Relaxed point defects in Fe2Co5Al (Pbam)

Each is one defect in a periodic cell, named by the atoms that it adds and removes. Nearby atoms may have rearranged, and its site needn't be the most stable one. Unless it was free, the lattice is the bulk crystal's, which may come from another functional.

One Fe vacancy (Al12Co60Fe23, net moment 164.3 μB), relaxed in r2SCAN:
95
Lattice="-9.717 0 0 4.8585 9.534 0 0 0 -11.7946" pbc="T T T"
Al -2.497 9.468 -9.934
Co -4.899 0.01 -9.84
Al -2.457 0.01 -9.837
Co -0.029 0.035 -9.825
Co -7.975 2.402 -9.836
Co -5.543 2.377 -9.831
Co -3.124 2.439 -9.838
Co -0.697 2.367 -9.838
Co -7.264 4.765 -9.83
Al -4.833 4.809 -9.831
Co -2.407 4.796 -9.837
Al 0.023 4.775 -9.834
Co -1.699 7.12 -9.808
Co 3.143 7.143 -9.834
Co -4.142 7.228 -9.844
Co 0.719 7.187 -9.833
Fe -8.881 1.183 -7.863
Co -6.444 1.17 -7.898
Fe -4.036 1.189 -7.87
Co -1.577 1.191 -7.867
Fe -6.402 3.608 -7.864
Co -3.951 3.621 -7.869
Fe -1.548 3.619 -7.868
Co 0.909 3.606 -7.873
Co -0.842 5.949 -7.859
Co -5.704 5.959 -7.861
Fe -3.252 5.964 -7.866
Fe 1.611 5.952 -7.866
Co -3.322 8.395 -7.868
Fe -0.878 8.384 -7.864
Co 1.529 8.382 -7.866
Fe 3.982 8.386 -7.863
Al -7.302 0.026 -5.897
Co -4.878 0.015 -5.897
Al -2.451 0.019 -5.897
Co -0.02 0.018 -5.897
Co -7.996 2.428 -5.897
Co -5.564 2.363 -5.897
Co -3.139 2.433 -5.897
Co -0.707 2.371 -5.897
Co -7.257 4.777 -5.897
Al -4.828 4.782 -5.897
Co -2.399 4.786 -5.897
Al 0.034 4.773 -5.897
Co -1.721 7.144 -5.897
Co 3.139 7.141 -5.897
Co -4.141 7.208 -5.897
Co 0.713 7.196 -5.897
Fe -8.881 1.183 -3.932
Co -6.444 1.17 -3.896
Fe -4.036 1.189 -3.924
Co -1.577 1.191 -3.928
Fe -6.402 3.608 -3.931
Co -3.951 3.621 -3.926
Fe -1.548 3.619 -3.927
Co 0.909 3.606 -3.921
Co -0.842 5.949 -3.936
Co -5.704 5.959 -3.934
Fe -3.252 5.964 -3.929
Fe 1.611 5.952 -3.929
Co -3.322 8.395 -3.926
Fe -0.878 8.384 -3.93
Co 1.529 8.382 -3.928
Fe 3.982 8.386 -3.932
Co -4.899 0.01 -1.955
Al -2.457 0.01 -1.957
Co -0.029 0.035 -1.969
Co -7.975 2.402 -1.959
Co -5.543 2.377 -1.964
Co -3.124 2.439 -1.957
Co -0.697 2.367 -1.956
Co -7.264 4.765 -1.964
Al -4.833 4.809 -1.964
Co -2.407 4.796 -1.958
Al 0.023 4.775 -1.96
Co -1.699 7.12 -1.986
Co 3.143 7.143 -1.96
Co -4.142 7.228 -1.95
Co 0.719 7.187 -1.961
Al -2.497 9.468 -1.86
Co -8.859 1.169 0
Co -6.423 1.205 0
Fe -4.01 1.201 0
Co -1.536 1.165 0
Fe -6.403 3.621 0
Fe -1.572 3.619 0
Co 0.891 3.567 0
Co -3.961 3.653 0
Fe 1.591 5.93 0
Co -5.722 5.964 0
Co -0.861 5.95 0
Fe -3.264 6.06 0
Fe -0.882 8.37 0
Co 1.548 8.364 0
Fe 4.135 8.364 0

One Co vacancy (Al12Co59Fe24, net moment 165 μB), relaxed in r2SCAN:
95
Lattice="-9.717 0 0 4.8585 9.534 0 0 0 -11.7946" pbc="T T T"
Al 0.061 4.689 -9.929
Al -7.32 0.03 -9.832
Co -0.03 0.016 -9.837
Co -0.739 2.34 -9.807
Co -8.011 2.449 -9.846
Co -5.579 2.364 -9.833
Co -3.155 2.412 -9.833
Co -7.258 4.776 -9.814
Al -4.834 4.766 -9.836
Co -2.394 4.766 -9.838
Co -1.74 7.133 -9.829
Co 3.125 7.123 -9.834
Co -4.161 7.194 -9.836
Co 0.692 7.162 -9.835
Co -0.031 9.525 -9.828
Al 2.399 9.531 -9.834
Fe -8.901 1.186 -7.868
Co -6.449 1.181 -7.861
Fe -4.047 1.175 -7.866
Co -1.594 1.171 -7.858
Fe -6.41 3.607 -7.857
Co -3.959 3.604 -7.865
Fe -1.551 3.607 -7.864
Co 0.892 3.615 -7.866
Co -5.71 5.946 -7.863
Fe -3.253 5.945 -7.869
Co -0.845 5.927 -7.898
Fe 1.596 5.942 -7.864
Co -3.341 8.377 -7.869
Fe -0.892 8.368 -7.862
Co 1.516 8.365 -7.868
Fe 3.971 8.375 -7.869
Al -7.324 0.005 -5.897
Co -4.895 0.001 -5.897
Co -0.036 0.008 -5.897
Co -8.01 2.429 -5.897
Co -5.569 2.362 -5.897
Co -3.145 2.42 -5.897
Co -0.712 2.365 -5.897
Co -7.268 4.774 -5.897
Al -4.837 4.775 -5.897
Co -2.41 4.772 -5.897
Al 0.014 4.782 -5.897
Co -1.725 7.12 -5.897
Co 3.132 7.128 -5.897
Co -4.152 7.191 -5.897
Co 0.703 7.186 -5.897
Al 2.391 9.531 -5.897
Fe -8.901 1.186 -3.927
Co -6.449 1.181 -3.933
Fe -4.047 1.175 -3.929
Co -1.594 1.171 -3.936
Fe -6.41 3.607 -3.938
Co -3.959 3.604 -3.929
Fe -1.551 3.607 -3.931
Co 0.892 3.615 -3.929
Co -5.71 5.946 -3.931
Fe -3.253 5.945 -3.925
Co -0.845 5.927 -3.897
Fe 1.596 5.942 -3.931
Co -3.341 8.377 -3.926
Fe -0.892 8.368 -3.932
Co 1.516 8.365 -3.926
Fe 3.971 8.375 -3.926
Al -7.32 0.03 -1.963
Co -0.03 0.016 -1.957
Co -0.739 2.34 -1.988
Co -5.579 2.364 -1.962
Co -3.155 2.412 -1.961
Co -7.258 4.776 -1.981
Al -4.834 4.766 -1.959
Co -2.394 4.766 -1.957
Co -1.74 7.133 -1.965
Co 3.125 7.123 -1.961
Co -4.161 7.194 -1.959
Co 0.692 7.162 -1.96
Co -0.031 9.525 -1.967
Al 2.399 9.531 -1.961
Co -8.011 2.449 -1.949
Al 0.061 4.689 -1.866
Co -6.432 1.188 0
Fe -4.031 1.154 0
Co -1.576 1.175 0
Fe -8.891 1.274 0
Fe -6.556 3.593 0
Co -3.974 3.584 0
Fe -1.536 3.599 0
Co -5.741 5.926 0
Fe 1.576 5.891 0
Fe -3.285 5.95 0
Co -0.889 5.959 0
Co 1.521 8.337 0
Co -3.335 8.403 0
Fe -0.89 8.376 0
Fe 3.986 8.375 0

One Al vacancy (Al11Co60Fe24, net moment 168.1 μB), relaxed in r2SCAN:
95
Lattice="-9.717 0 0 4.8585 9.534 0 0 0 -11.7946" pbc="T T T"
Fe -4.025 1.151 -11.792
Co -1.572 1.18 -11.791
Co -3.97 3.586 -11.792
Co -0.85 5.922 -11.754
Co 1.524 8.332 -11.79
Co -3.336 8.409 -11.793
Fe 3.989 8.38 -11.791
Co -7.984 2.447 -9.854
Co 0.038 4.726 -9.887
Al -7.313 0.03 -9.832
Co -0.024 0.043 -9.837
Co -5.562 2.357 -9.836
Co -3.143 2.415 -9.836
Co -0.695 2.412 -9.818
Al -4.845 4.768 -9.839
Co -2.368 4.761 -9.838
Co 2.396 4.779 -9.824
Co -1.756 7.134 -9.83
Co 0.693 7.126 -9.834
Co 3.124 7.124 -9.836
Co -4.167 7.202 -9.837
Co -0.024 9.507 -9.828
Al 2.405 9.533 -9.835
Fe -8.879 1.205 -7.871
Co -6.429 1.172 -7.864
Fe -4.031 1.173 -7.871
Co -1.576 1.177 -7.873
Fe -6.425 3.6 -7.866
Co -3.97 3.606 -7.872
Co 0.871 3.64 -7.895
Co -5.697 5.945 -7.869
Co -0.815 5.893 -7.936
Fe -3.237 5.953 -7.871
Fe 1.626 5.958 -7.852
Fe -0.892 8.345 -7.863
Co -3.341 8.383 -7.87
Co 1.519 8.365 -7.875
Fe 3.975 8.38 -7.874
Fe -1.577 3.596 -7.849
Al -7.316 0.005 -5.9
Co -4.887 0 -5.901
Al -2.458 0 -5.905
Co -0.027 0.013 -5.902
Co -8.006 2.43 -5.902
Co -5.566 2.362 -5.902
Co -3.14 2.417 -5.901
Co -0.703 2.37 -5.901
Co -7.264 4.773 -5.899
Al -4.832 4.775 -5.9
Co -2.403 4.777 -5.899
Al 0.019 4.784 -5.897
Co -1.72 7.125 -5.893
Co 3.137 7.133 -5.9
Co -4.146 7.193 -5.898
Co 0.703 7.182 -5.902
Fe -8.896 1.186 -3.925
Co -6.443 1.179 -3.934
Fe -4.042 1.174 -3.93
Co -1.59 1.171 -3.938
Fe -6.4 3.606 -3.941
Co -3.95 3.604 -3.931
Fe -1.544 3.607 -3.933
Co 0.901 3.615 -3.935
Co -5.702 5.947 -3.933
Fe -3.247 5.945 -3.923
Co -0.838 5.927 -3.897
Fe 1.605 5.944 -3.933
Co -3.335 8.377 -3.927
Fe -0.885 8.368 -3.931
Co 1.523 8.366 -3.928
Fe 3.978 8.376 -3.929
Al -7.315 0.026 -1.963
Co -0.025 0.016 -1.957
Co -0.731 2.341 -1.992
Co -8.001 2.448 -1.951
Co -5.569 2.364 -1.961
Co -3.147 2.413 -1.96
Co -7.247 4.774 -1.986
Al -4.824 4.767 -1.959
Co -2.381 4.764 -1.953
Co -1.732 7.131 -1.958
Co 3.13 7.125 -1.961
Co -4.155 7.194 -1.957
Co 0.696 7.156 -1.958
Co -0.025 9.522 -1.965
Al 2.404 9.531 -1.959
Al 0.071 4.686 -1.875
Co -6.424 1.181 -0.002
Fe -8.886 1.289 0.001
Fe -6.551 3.586 0
Fe -1.525 3.593 -0.002
Co -5.728 5.929 0.001
Fe 1.598 5.895 -0.013
Fe -3.267 5.954 0.001
Fe -0.89 8.36 0
